Relaxed structures: Fm-3m KCl(110) on Ibam Na3AgO2(110)

4 cells of KCl(110) on 3 of Na3AgO2(110), with [1-11] along [1-13]; the film is strained by −0.9% and −3.4% in the plane and +1.2% along its normal. The learned potential PET-MAD placed the film on the substrate, for up to three pairs of terminations. DFT then relaxed up to 6 Å on each side of the interface, with the rest of the substrate held and the rest of the film rigid, and the same atoms of each slab alone.

The interface (30 Ag, 36 Cl, 36 K, 90 Na and 60 O atoms), relaxed in r2SCAN+rVV10:
252
Lattice="-8.7479 -6.0257 0 8.7479 -6.0257 0 0 0 57.6" pbc="T T F"
Na -4.64 -5.654 7.09
Na 1.191 -5.654 7.09
Na 7.024 -5.654 7.09
O -0.296 -10.126 7.582
O -3.212 -4.101 7.582
O 2.62 -4.101 7.582
Na -4.559 -8.706 8.245
Na 1.273 -8.706 8.245
Na -1.462 -8.35 8.206
Na 4.37 -8.35 8.206
Na -1.643 -2.68 8.245
Na 1.454 -2.325 8.206
O -5.728 -6.808 8.771
O 0.104 -6.808 8.771
O 5.936 -6.808 8.771
Ag -5.884 -4.824 9.42
Ag -0.052 -4.824 9.42
Ag 5.78 -4.824 9.42
Ag -0.078 -10.881 9.469
Ag -2.994 -4.855 9.469
Ag 2.838 -4.855 9.469
O -2.952 -8.844 10.002
O 2.88 -8.844 10.002
O -0.036 -2.819 10.002
Na -4.36 -7.158 10.594
Na 1.472 -7.158 10.594
Na -1.44 -7.141 10.589
Na 4.392 -7.141 10.589
Na -1.444 -1.133 10.594
Na 1.476 -1.116 10.589
O 0.014 -11.534 11.446
O -2.902 -5.508 11.446
O 2.93 -5.508 11.446
Na -1.469 -9.665 11.831
Na 1.443 -9.669 11.836
Na -4.384 -3.639 11.831
Na -1.473 -3.644 11.836
Na 1.447 -3.639 11.831
Na 4.359 -3.644 11.836
O -5.838 -7.825 12.272
O -0.006 -7.825 12.272
O 5.826 -7.825 12.272
Na -7.29 -6.148 13.094
Na -4.374 -6.148 13.094
Na -1.458 -6.148 13.094
Na 1.458 -6.148 13.094
Na 4.374 -6.148 13.094
Na 7.29 -6.148 13.094
O -5.832 -4.408 13.577
O 0 -4.408 13.577
O 5.832 -4.408 13.577
Ag -2.916 -8.461 14.252
Ag 0 -8.461 14.252
Ag 2.916 -8.461 14.252
Ag -2.916 -2.435 14.252
Ag 0 -2.435 14.252
Ag 2.916 -2.435 14.252
O -2.916 -6.488 14.927
O 2.916 -6.488 14.927
O 0 -0.462 14.927
Na -1.458 -10.774 15.41
Na 1.458 -10.774 15.41
Na -4.374 -4.748 15.41
Na -1.458 -4.748 15.41
Na 1.458 -4.748 15.41
Na 4.374 -4.748 15.41
O 0 -9.102 16.236
O -2.916 -3.076 16.236
O 2.916 -3.076 16.236
Na -4.374 -7.252 16.665
Na -1.458 -7.252 16.665
Na 1.458 -7.252 16.665
Na 4.374 -7.252 16.665
Na -1.458 -1.226 16.665
Na 1.458 -1.226 16.665
O -5.832 -5.402 17.094
O 0 -5.402 17.094
O 5.832 -5.402 17.094
Na -1.458 -9.757 17.919
Na 1.458 -9.757 17.919
Na -4.374 -3.731 17.919
Na -1.458 -3.731 17.919
Na 1.458 -3.731 17.919
Na 4.374 -3.731 17.919
O -2.916 -8.017 18.403
O 2.916 -8.017 18.403
O 0 -1.991 18.403
Ag -5.832 -6.043 19.078
Ag -2.916 -6.043 19.078
Ag 0 -6.043 19.078
Ag 2.916 -6.043 19.078
Ag 5.832 -6.043 19.078
Ag 0 -0.018 19.078
O 0 -10.096 19.752
O -2.916 -4.07 19.752
O 2.916 -4.07 19.752
Na -4.374 -8.356 20.236
Na -1.458 -8.356 20.236
Na 1.458 -8.356 20.236
Na 4.374 -8.356 20.236
Na -1.458 -2.33 20.236
Na 1.458 -2.33 20.236
O -5.832 -6.685 21.062
O 0 -6.685 21.062
O 5.832 -6.685 21.062
Na -1.458 -10.861 21.491
Na 1.458 -10.861 21.491
Na -4.374 -4.835 21.491
Na -1.458 -4.835 21.491
Na 1.458 -4.835 21.491
Na 4.374 -4.835 21.491
O -2.916 -9.011 21.92
O 2.916 -9.011 21.92
O 0 -2.985 21.92
Na -4.374 -7.339 22.745
Na -1.458 -7.339 22.745
Na 1.458 -7.339 22.745
Na 4.374 -7.339 22.745
Na -1.458 -1.314 22.745
Na 1.458 -1.313 22.745
O 0 -11.625 23.229
O -2.916 -5.599 23.229
O 2.916 -5.599 23.229
Ag -2.916 -9.652 23.904
Ag 0 -9.652 23.904
Ag 2.916 -9.652 23.904
Ag -2.916 -3.626 23.904
Ag 0 -3.626 23.904
Ag 2.916 -3.626 23.904
O -5.832 -7.679 24.578
O 0 -7.679 24.578
O 5.832 -7.679 24.578
Na -7.29 -5.939 25.062
Na -4.374 -5.939 25.062
Na -1.458 -5.939 25.062
Na 1.458 -5.939 25.062
Na 4.374 -5.939 25.062
Na 7.29 -5.939 25.062
O -5.823 -4.263 25.894
O 0.004 -4.258 25.882
O 5.848 -4.256 25.883
Na -1.446 -8.451 26.344
Na 4.391 -8.464 26.345
Na -4.378 -8.447 26.333
Na 1.481 -8.444 26.325
Na -1.438 -2.422 26.33
Na 1.474 -2.417 26.346
O -2.933 -6.614 26.739
O 2.909 -6.578 26.694
O -0.001 -0.566 26.718
Na -1.472 -4.954 27.537
Na 4.383 -4.926 27.54
Na -1.44 -10.963 27.58
Na 1.453 -10.961 27.585
Na -4.408 -4.941 27.643
Na 1.476 -4.896 27.589
O 0.044 -9.257 28.201
O -2.881 -3.285 28.228
O 2.967 -3.227 28.194
Ag -2.925 -7.282 28.71
Ag 0.088 -7.252 28.734
Ag 5.913 -7.287 28.738
Ag 3.033 -7.202 28.664
Ag 0.079 -1.217 28.697
Ag -5.827 -7.269 28.829
O -0.024 -5.25 29.275
O 5.808 -5.269 29.283
O -5.943 -5.278 29.418
Na -1.204 -3.401 29.846
Na 1.705 -9.36 29.894
Na 4.534 -3.503 29.894
Na -1.472 -9.712 30.006
Na 1.511 -3.77 30.148
Na -4.372 -3.762 30.162
O 3.276 -7.884 30.575
O 0.286 -1.912 30.632
O -2.76 -7.918 30.703
Na -1.463 -6.1 30.693
Na 4.688 -6.197 30.969
Na -7.478 -5.974 31.037
K -4.872 -7.359 32.138
Cl 3.225 -4.412 32.4
Cl -0.911 -10.704 32.531
K -1.084 -1.665 32.725
Cl -1.548 -4.656 32.801
Cl -5.795 -4.6 32.841
K 2.748 -7.62 32.931
K -1.471 -7.841 33.002
Cl 5.206 -7.527 34.816
K 0.886 -4.518 34.823
K 5.244 -4.545 34.863
K 0.878 -10.632 35.05
Cl -3.602 -7.577 35.033
K -3.613 -4.539 35.015
Cl 0.881 -1.558 35.016
Cl 0.721 -7.559 35.111
Cl 3.041 -4.564 37.111
Cl -1.393 -10.564 37.161
K -5.754 -7.574 37.209
K 3.033 -7.552 37.203
Cl -1.34 -4.531 37.153
K -1.364 -1.531 37.155
K -1.409 -7.537 37.267
Cl -5.728 -4.535 37.253
K 0.82 -10.566 39.422
Cl -3.554 -7.553 39.422
Cl 0.82 -7.553 39.422
Cl 5.194 -7.553 39.422
K -3.554 -4.54 39.422
K 0.82 -4.54 39.422
K 5.194 -4.54 39.422
Cl 0.82 -1.528 39.422
Cl -1.367 -10.566 41.655
K -5.741 -7.553 41.655
K -1.367 -7.553 41.655
K 3.007 -7.553 41.655
Cl -5.741 -4.54 41.655
Cl -1.367 -4.54 41.655
Cl 3.007 -4.54 41.655
K -1.367 -1.528 41.655
K 0.82 -10.566 43.887
Cl -3.554 -7.553 43.887
Cl 0.82 -7.553 43.887
Cl 5.194 -7.553 43.887
K -3.554 -4.54 43.887
K 0.82 -4.54 43.887
K 5.194 -4.54 43.887
Cl 0.82 -1.528 43.887
Cl -1.367 -10.566 46.12
K -5.741 -7.553 46.12
K -1.367 -7.553 46.12
K 3.007 -7.553 46.12
Cl -5.741 -4.54 46.12
Cl -1.367 -4.54 46.12
Cl 3.007 -4.54 46.12
K -1.367 -1.528 46.12
K 0.826 -10.563 48.379
Cl -3.556 -7.548 48.371
Cl 0.818 -7.548 48.371
Cl 5.192 -7.548 48.371
K -3.548 -4.538 48.379
K 0.826 -4.538 48.379
K 5.2 -4.538 48.379
Cl 0.818 -1.522 48.371
Cl -1.358 -10.566 50.549
K -5.745 -7.554 50.495
K -1.371 -7.554 50.495
K 3.003 -7.554 50.495
Cl -5.732 -4.54 50.549
Cl -1.358 -4.54 50.549
Cl 3.016 -4.54 50.549
K -1.371 -1.529 50.495

The strained slab of Fm-3m KCl(110) alone (36 Cl and 36 K atoms), relaxed in r2SCAN+rVV10:
72
Lattice="-8.7479 -6.0257 0 8.7479 -6.0257 0 0 0 32" pbc="T T F"
Cl -1.343 -10.56 7.107
Cl -5.716 -4.551 7.108
Cl 3.03 -4.553 7.106
Cl -1.345 -4.535 7.105
K -5.73 -7.566 7.183
K 3.018 -7.563 7.183
K -1.356 -7.547 7.182
K -1.357 -1.521 7.18
K 0.841 -10.568 9.273
Cl -3.542 -7.554 9.316
Cl 0.833 -7.554 9.313
Cl 5.205 -7.553 9.315
K -3.531 -4.541 9.276
K 0.843 -4.541 9.271
K 5.216 -4.541 9.273
Cl 0.829 -1.528 9.312
Cl -1.348 -10.567 11.537
Cl -5.723 -4.539 11.537
Cl -1.346 -4.538 11.537
Cl 3.025 -4.539 11.536
K -5.726 -7.552 11.558
K -1.351 -7.553 11.559
K 3.022 -7.552 11.559
K -1.351 -1.526 11.559
K 0.837 -10.563 13.768
Cl -3.537 -7.55 13.768
Cl 0.837 -7.55 13.768
Cl 5.21 -7.55 13.768
K -3.537 -4.537 13.768
K 0.837 -4.537 13.768
K 5.21 -4.537 13.768
Cl 0.837 -1.524 13.768
Cl -1.35 -10.563 16
K -5.724 -7.55 16
K -1.35 -7.55 16
K 3.023 -7.55 16
Cl -5.724 -4.537 16
Cl -1.35 -4.537 16
Cl 3.024 -4.537 16
K -1.35 -1.524 16
K 0.837 -10.563 18.233
Cl -3.537 -7.55 18.233
Cl 0.837 -7.55 18.233
Cl 5.21 -7.55 18.233
K -3.537 -4.537 18.233
K 0.837 -4.537 18.233
K 5.21 -4.537 18.233
Cl 0.837 -1.524 18.233
Cl -1.35 -10.563 20.465
K -5.724 -7.55 20.465
K -1.35 -7.55 20.465
K 3.023 -7.55 20.465
Cl -5.724 -4.537 20.465
Cl -1.35 -4.537 20.465
Cl 3.024 -4.537 20.465
K -1.35 -1.524 20.465
K 0.842 -10.56 22.724
Cl -3.54 -7.545 22.716
Cl 0.834 -7.545 22.716
Cl 5.208 -7.545 22.716
K -3.532 -4.534 22.724
K 0.842 -4.534 22.724
K 5.216 -4.534 22.724
Cl 0.834 -1.519 22.716
K -5.729 -7.551 24.84
K -1.355 -7.551 24.84
K 3.019 -7.551 24.84
K -1.355 -1.525 24.84
Cl -1.342 -10.563 24.895
Cl -5.716 -4.537 24.895
Cl -1.342 -4.537 24.895
Cl 3.032 -4.537 24.895
